Relaxed crystal structures

Ge2Te3 (C2/m), relaxed in r2SCAN:
{"group": "C2/m", "cell": {"a": 8.552, "b": 12.946, "c": 7.126, "beta": 104.33}, "sites": [["Ge", "8j", 0.1475, 0.1518, 0.0549], ["Te", "4i", 0.2545, 0, 0.2879], ["Te", "8j", 0.2346, 0.3215, 0.2459]]}

Ho2CdTe4 (Fd-3m), relaxed in r2SCAN:
{"group": "Fd-3m", "origin": 2, "cell": {"a": 12.539}, "sites": [["Ho", "16c", 0, 0, 0], ["Cd", "8b", 0.375, 0.375, 0.375], ["Te", "32e", 0.2442, 0.2442, 0.2442]]}
